Relaxed structures: amorphous N55Si45 at 2.805 g/cm³

A learned potential made each cell by melting and quenching, and DFT then relaxed it at 0 K.

A cell of the glass, at a fixed density (N54Si44), relaxed in r2SCAN+rVV10:
98
Lattice="10.5652 0 0 0 10.5652 0 0 0 10.5652" pbc="T T T"
Si 0.894 6.428 0.176
N 10.544 4.939 0.387
N 2.424 5.515 0.387
N 5.492 6.489 0.406
N 8.006 7.043 0.362
N 1.475 2.468 0.599
Si 1.465 4.169 0.886
Si 3.655 10.101 0.921
Si 6.964 5.691 0.978
Si 4.07 5.621 1.07
Si 9.071 4.339 1.152
Si 9.192 7.929 1.203
N 5.801 2.169 1.438
Si 8.884 1.16 1.544
N 0.295 7.436 1.509
N 10.448 0.215 1.598
Si 5.504 3.916 1.849
N 9.466 2.755 1.922
N 4.914 10.085 2.137
N 2.459 9.85 2.222
Si 0.597 2.344 2.255
N 8.187 5.389 2.307
N 7.689 0.319 2.541
Si 5.978 0.834 2.564
N 1.334 3.876 2.599
N 8.533 8.105 2.848
Si 0.948 10.236 2.911
Si 3.852 6.867 2.97
Si 0.714 7.261 3.209
Si 3.785 9.193 3.222
N 2.202 6.464 3.49
Si 8.512 6.463 3.595
N 0.854 1.292 3.73
Si 7.943 9.494 3.662
Si 1.997 4.792 3.833
N 5.248 6.227 3.889
Si 5.13 4.418 4.042
N 10.148 6.164 3.978
N 0.626 8.874 3.996
N 5.601 1.145 4.272
N 6.432 9.003 4.407
N 3.476 4.192 4.48
Si 6.06 7.33 4.938
N 3.848 9.535 4.93
N 8.963 9.933 5.083
Si 5.431 10.232 5.131
N 7.618 6.623 5.233
Si 0.767 1.606 5.429
Si 5.888 2.493 5.373
N 1.241 4.614 5.437
Si 10.449 5.621 5.583
Si 10.342 8.831 5.552
N 7.56 2.188 5.747
Si 2.788 4.087 6.035
Si 8.549 0.712 6.149
N 9.915 1.899 6.302
N 0.08 7.183 6.254
N 4.984 7.353 6.33
N 1.844 0.702 6.438
N 9.148 4.813 6.466
Si 4.079 8.856 6.55
N 4.699 2.236 6.707
Si 8.709 3.151 6.685
Si 2.96 1.932 6.803
Si 8.003 6.099 6.925
N 5.382 10.013 6.869
N 0.048 9.365 7.233
N 3.849 4.74 7.279
Si 4.91 6.096 7.519
N 8.007 0.181 7.714
N 2.774 9.032 7.681
Si 1.438 10.163 7.734
N 6.594 5.43 7.832
Si 10.461 7.713 7.893
Si 4.331 3.292 8.126
N 8.786 7.227 8.112
Si 6.43 10.127 8.228
N 8.069 2.967 8.3
N 2.864 2.383 8.491
N 4.163 6.97 8.769
Si 7.941 1.377 9.004
Si 7.011 4.118 9.064
Si 2.8 7.965 9.053
N 1.114 7.34 9.196
N 6.49 8.634 9.175
N 1.14 0.242 9.38
N 6.328 0.84 9.426
N 5.405 3.363 9.431
Si 8.081 7.99 9.525
Si 2.239 1.571 9.904
Si 5.138 7.797 9.939
N 8.959 1.084 10.348
N 9.374 8.964 10.308
Si 5.285 1.803 10.367
N 3.685 8.718 10.419
Si 10.235 10.466 10.379
N 3.737 0.979 10.547
N 7.758 4.434 10.55

A cell of the glass, at a fixed density (N56Si46), relaxed in r2SCAN+rVV10:
102
Lattice="10.712 0 0 0 10.712 0 0 0 10.712" pbc="T T T"
Si 1.283 5.545 0.1
N 7.925 0.475 0.185
N 5.686 2.466 0.156
N 4.906 5.42 0.209
Si 1.132 8.708 0.317
N 10.549 4.604 0.523
N 4.805 10.432 0.913
Si 10.609 0.265 1.3
Si 5.557 8.814 1.299
N 9.981 1.9 1.355
Si 5.192 1.374 1.452
Si 2.363 2.168 1.486
N 2.544 5.573 1.481
N 8.74 6.666 1.563
Si 7.754 0.029 1.81
Si 4.289 5.954 1.803
N 1.557 0.624 1.897
Si 9.79 5.408 1.869
N 1.593 8.67 1.926
N 7.174 9.093 1.871
Si 8.563 8.13 2.224
N 3.886 2.195 2.263
N 4.761 7.633 2.312
N 6.626 1.191 2.503
N 1.369 3.244 2.484
N 9.416 10.143 2.478
Si 10.447 2.715 2.818
N 9.234 4.003 2.791
Si 2.093 9.923 2.847
Si 1.773 4.903 2.867
N 0.345 5.874 3.064
Si 3.656 2.931 3.829
Si 4.505 8.243 3.917
N 3.651 9.813 3.855
N 9.066 7.933 4.012
Si 6.49 1.934 4.093
Si 5.512 4.957 4.14
N 5.343 3.219 4.164
Si 8.41 4.312 4.241
N 2.886 4.529 4.178
N 7.149 5.551 4.154
Si 9.75 9.711 4.166
N 10.559 1.832 4.417
Si 10.328 6.532 4.439
N 0.988 9.903 4.5
N 6.222 8.446 4.626
N 2.969 1.609 4.717
N 7.927 2.668 4.729
Si 7.42 7.18 4.834
N 3.241 7.356 4.756
Si 4.13 0.31 5.078
N 5.872 0.603 5.069
Si 1.318 1.151 5.148
N 8.589 10.59 5.136
N 9.488 5.207 5.294
Si 9.098 1.613 5.447
Si 3.309 5.717 5.44
Si 1.97 8.43 5.438
Si 6.871 9.934 5.481
N 0.639 7.276 5.556
N 4.973 5.393 5.852
N 7.897 7.012 6.466
N 2.26 5.517 6.81
Si 8.711 5.522 6.839
N 2.723 8.963 6.938
N 9.281 2.048 7.128
Si 0.757 6.401 7.058
N 6.837 9.448 7.12
N 7.447 4.355 7.305
Si 3.546 10.477 7.271
Si 1.703 1.221 7.482
Si 5.838 5.161 7.461
N 10.01 5.855 7.904
Si 7.389 7.915 7.864
Si 7.985 2.826 8.032
N 0.875 7.694 8.152
Si 3.062 5.31 8.341
Si 10.252 1.106 8.391
N 6.83 1.586 8.447
N 6.215 6.648 8.413
Si 6.536 10.553 8.439
N 4.566 4.341 8.505
Si 2.435 8.203 8.497
N 4.692 10.399 8.613
N 3.503 6.876 8.849
N 8.779 8.282 8.989
Si 10.214 7.24 9.075
Si 1.775 2.935 9.269
N 1.84 4.71 9.362
N 0.199 2.325 9.557
Si 8.839 10.07 9.605
Si 5.025 6.769 9.696
N 8.382 3.07 9.789
N 2.51 9.209 9.912
Si 4.18 9.706 10.122
Si 7.173 1.886 10.159
Si 4.567 3.728 10.273
N 5.207 8.287 10.439
N 2.937 2.708 10.581
N 0.514 7.099 10.565
Si 9.877 3.059 10.695
N 10.458 9.858 10.706

A cell of the glass, at a fixed density (N54Si44), relaxed in r2SCAN+rVV10:
98
Lattice="10.5652 0 0 0 10.5652 0 0 0 10.5652" pbc="T T T"
N 5.922 4.073 0.407
Si 9.157 5.11 0.495
N 2.014 5.975 0.515
Si 9.988 2.378 0.576
N 0.96 3.261 0.568
N 8.632 3.475 0.719
N 6.511 7.384 0.791
N 3.302 8.776 0.809
Si 7.074 2.757 0.884
Si 3.017 10.558 1.069
N 4.653 0.692 1.23
Si 5.734 5.742 1.313
Si 1.161 4.773 1.475
Si 2.725 7.273 1.48
N 10.193 5.588 1.802
N 9.912 1.54 2.106
N 4.138 6.27 2.098
Si 7.317 7.363 2.357
N 2.082 0.024 2.528
N 6.896 1.985 2.48
N 6.948 5.656 2.624
N 1.42 7.76 2.564
N 8.91 8.076 2.578
Si 10.334 7.04 2.745
Si 5.335 1.205 2.834
Si 0.613 0.803 3.031
N 1.931 4.716 3.073
Si 8.444 1.407 3.156
Si 3.528 5.469 3.501
Si 1.672 9.187 3.533
Si 8.866 9.621 3.58
N 4.246 2.331 3.754
N 6.385 7.736 3.799
N 0.045 9.892 3.836
N 5.438 10.469 4.029
Si 6.302 6.038 4.249
N 1.16 1.922 4.259
N 4.958 4.916 4.347
N 10.435 6.462 4.388
Si 1.216 5.355 4.55
Si 6.643 9.27 4.559
Si 2.826 1.859 4.74
N 8.862 2.196 4.705
N 2.949 9.037 4.796
N 2.714 6.18 4.866
Si 4.672 3.399 5.083
Si 3.984 10.485 5.13
Si 10.507 2.459 5.304
Si 2.889 7.601 5.804
N 3.107 3.196 5.931
N 0.576 4.137 5.944
N 6.912 5.978 5.916
Si 10.217 6.997 6.04
N 5.935 2.925 6.184
N 6.529 8.917 6.24
Si 8.403 2.137 6.519
N 1.262 7.561 6.508
N 4.779 0.178 6.695
N 10.059 1.779 6.79
Si 6.686 4.435 6.831
Si 7.377 7.534 6.762
N 9.046 8.034 6.805
N 8.297 3.856 6.948
Si 9.707 4.917 6.964
N 4.27 7.624 6.958
Si 1.951 3.82 7.191
Si 5.735 1.527 7.324
Si 5.243 9.194 7.389
N 7.464 1.148 7.621
N 5.523 4.793 8.111
Si 5.085 6.497 8.142
Si 1.53 7.198 8.149
N 2.097 5.448 8.164
N 0.263 10.112 8.19
Si 2.025 10.08 8.181
Si 0.177 1.339 8.273
N 6.56 7.402 8.32
N 1.453 2.596 8.375
Si 9.71 8.789 8.361
N 2.462 8.489 8.796
N 5.11 1.985 8.901
N 0.025 7.367 8.919
Si 9.889 5.787 9.123
N 5.047 9.625 9.226
Si 8.136 0.58 9.306
N 8.331 9.263 9.373
Si 5.055 3.646 9.453
N 9.653 1.472 9.639
N 4.219 6.651 9.639
Si 2.905 5.444 9.731
Si 3.85 8.427 9.792
N 3.407 3.82 9.904
Si 7.406 7.678 9.856
Si 2.171 2.55 9.996
N 8.392 6.256 9.988
Si 5.351 0.666 10.143
N 2.385 0.889 10.328
N 7.014 1.182 10.467

A cell of the glass, at a fixed density (N54Si44), relaxed in r2SCAN+rVV10:
98
Lattice="10.5652 0 0 0 10.5652 0 0 0 10.5652" pbc="T T T"
Si 2.924 0.948 0.014
N 0.449 9.549 0.035
Si 6.782 4.661 0.092
N 7.169 1.756 0.156
N 9.833 1.586 0.672
N 5.497 5.606 0.787
N 3.049 10.085 1.017
Si 5.662 1.397 1.078
N 9.413 7.009 1.074
N 4.95 8.163 1.113
N 2.146 1.99 1.192
Si 0.56 6.804 1.232
Si 8.293 2.343 1.306
N 7.589 3.97 1.498
N 1.132 5.205 1.481
Si 1.461 9.545 1.508
Si 0.578 1.586 1.849
N 5.938 10.458 1.902
Si 5.385 6.787 1.992
Si 4.449 9.539 1.993
N 1.527 7.959 2.131
N 4.896 2.137 2.501
Si 8.502 7.45 2.526
N 0.607 0.021 2.556
Si 3.178 2.273 2.635
N 6.996 6.549 2.737
N 8.52 9.172 2.661
N 8.09 1.553 2.81
Si 1.252 4.273 2.882
N 0.342 2.793 2.981
Si 7.081 4.805 2.991
Si 7.362 10.422 2.968
N 2.901 3.926 3.108
N 4.017 6.504 3.11
Si 2.743 7.693 3.355
N 3.726 9.151 3.636
Si 9.891 9.985 3.69
N 5.631 4.31 3.816
Si 4.02 4.985 3.911
N 9.539 6.809 3.871
N 8.321 4.194 4.057
Si 5.453 2.592 4.151
Si 8.291 2.422 4.352
Si 9.613 5.21 4.365
N 0.595 4.598 4.535
N 1.712 7.329 4.693
Si 0.044 8.034 4.686
Si 0.579 2.774 4.76
Si 2.643 1.549 4.912
N 6.79 1.893 5.019
Si 6.837 0.085 5.229
N 4.118 2.514 5.26
N 9.621 2.298 5.45
Si 3.818 9.46 5.442
N 3.499 5.168 5.634
N 5.298 10.188 5.929
N 2.574 0.094 6.019
Si 2.551 6.624 6.04
N 9.946 8.233 6.338
N 3.638 7.969 6.425
Si 4.227 3.783 6.451
N 7.623 10.112 6.753
Si 9.962 2.003 7.126
N 0.871 2.999 7.176
N 1.314 6.191 7.192
N 10.547 0.318 7.314
N 9.61 5.247 7.374
Si 10.229 6.91 7.367
Si 9.207 9.695 7.369
Si 5.961 10.299 7.559
Si 1.706 10.512 7.604
Si 0.656 4.663 7.73
N 3.697 3.057 7.949
Si 8.165 4.432 8.057
Si 3.753 8.208 8.144
N 6.15 1.345 8.242
N 8.726 2.636 8.234
N 2.063 8.947 8.376
Si 2.064 2.757 8.458
N 5.074 9.264 8.644
N 9.825 7.747 8.846
N 2.089 1.105 9
Si 7.684 1.435 9.041
Si 5.021 2.478 8.986
N 8.675 10.529 9.106
N 1.394 4.179 9.249
N 4.389 6.935 9.179
Si 0.87 8.268 9.441
N 5.539 4.008 9.587
N 8.058 5.29 9.618
Si 4.396 5.382 10.03
Si 8.566 7.001 10.037
N 7.21 7.906 10.039
Si 5.593 8.096 9.95
N 1.357 6.864 10.248
Si 9.782 0.123 10.344
N 4.491 1.549 10.374
Si 2.012 5.257 10.456

A cell of the glass, at a fixed density (N56Si46), relaxed in r2SCAN+rVV10:
102
Lattice="10.712 0 0 0 10.712 0 0 0 10.712" pbc="T T T"
N 8.435 8.058 0.04
N 9.943 0.456 0.078
N 0.677 2.953 0.115
N 0.623 8.555 0.083
N 2.654 6.262 0.264
Si 9.999 7.486 0.514
N 6.191 9.89 0.706
Si 3.539 10.59 0.806
N 1.852 0.246 0.87
N 3.305 8.827 0.943
Si 7.46 8.804 1.211
Si 8.16 2.785 1.443
Si 5.436 4.483 1.364
Si 9.043 0.005 1.598
N 7.701 1.163 1.812
N 3.827 3.835 1.774
Si 2.985 5.462 1.82
Si 0.696 3.211 1.852
N 4.938 6.011 1.95
Si 6.131 0.358 2.05
N 4.432 0.924 1.976
N 6.839 3.732 2.1
N 1.281 4.803 2.157
N 9.707 2.968 2.409
N 9.935 7.076 2.403
Si 5.85 7.352 2.368
Si 1.3 0.35 2.502
Si 3.057 8.48 2.617
N 1.757 2.047 2.745
Si 3.519 2.386 2.728
N 10.337 10.63 2.845
Si 0.619 6.139 2.983
N 2.281 6.928 3.009
N 4.669 8.357 3.141
N 2.149 9.769 3.373
N 6.526 10.323 3.598
Si 6.936 3.487 3.872
Si 8.896 7.494 3.963
N 6.939 7.563 4.006
Si 9.13 2.675 4.116
Si 5.731 8.979 4.265
N 6.175 2.093 4.558
N 6.151 4.805 4.633
Si 9.924 10.427 4.594
N 8.792 1.024 4.706
N 0.587 5.925 4.71
Si 7.114 0.679 4.855
Si 2.226 6.598 4.893
Si 4.493 2.296 5.019
N 8.698 6.068 4.958
N 9.358 8.772 5.081
Si 1.979 9.729 5.102
Si 6.985 6.179 5.153
N 3.42 5.636 5.336
N 9.964 3.381 5.452
Si 10.023 5.14 5.612
N 4.878 9.418 5.645
N 0.607 10.663 5.643
Si 3.782 0.162 5.729
N 2.082 8.111 5.736
Si 4.846 5.061 5.822
N 4.535 3.419 6.441
N 6.987 10.648 6.438
N 5.959 6.374 6.546
Si 9.384 8.363 6.964
Si 5.524 9.961 7.12
Si 9.684 3.128 7.224
N 9.756 4.87 7.338
N 4.125 0.298 7.428
Si 1.544 8.16 7.422
Si 0.567 10.278 7.434
N 0.026 7.318 7.47
N 9.537 10.043 7.619
Si 8.111 0.404 7.662
N 8.315 2.145 7.671
N 8.122 7.589 7.832
Si 6.405 7.287 7.947
Si 4.337 3.402 8.162
Si 10.643 5.832 8.441
N 10.706 2.51 8.494
N 5.761 8.894 8.457
N 1.427 4.955 8.747
Si 3.14 0.754 8.764
N 2.937 2.498 8.765
N 2.479 7.573 8.828
N 1.456 0.11 8.897
N 4.193 5.018 8.873
N 5.918 3.263 9.004
N 7.004 0.549 9.063
Si 7.314 2.289 9.12
Si 1.397 3.267 9.221
Si 2.776 5.879 9.281
N 6.68 6.232 9.346
Si 8.273 6.919 9.47
Si 5.704 4.852 9.769
Si 5.815 10.185 9.755
N 9.809 6.225 9.925
N 4.202 0.144 9.973
Si 10.036 2.126 10.111
N 8.436 2.813 10.413
Si 0.729 10.328 10.46
Si 2.284 7.906 10.584
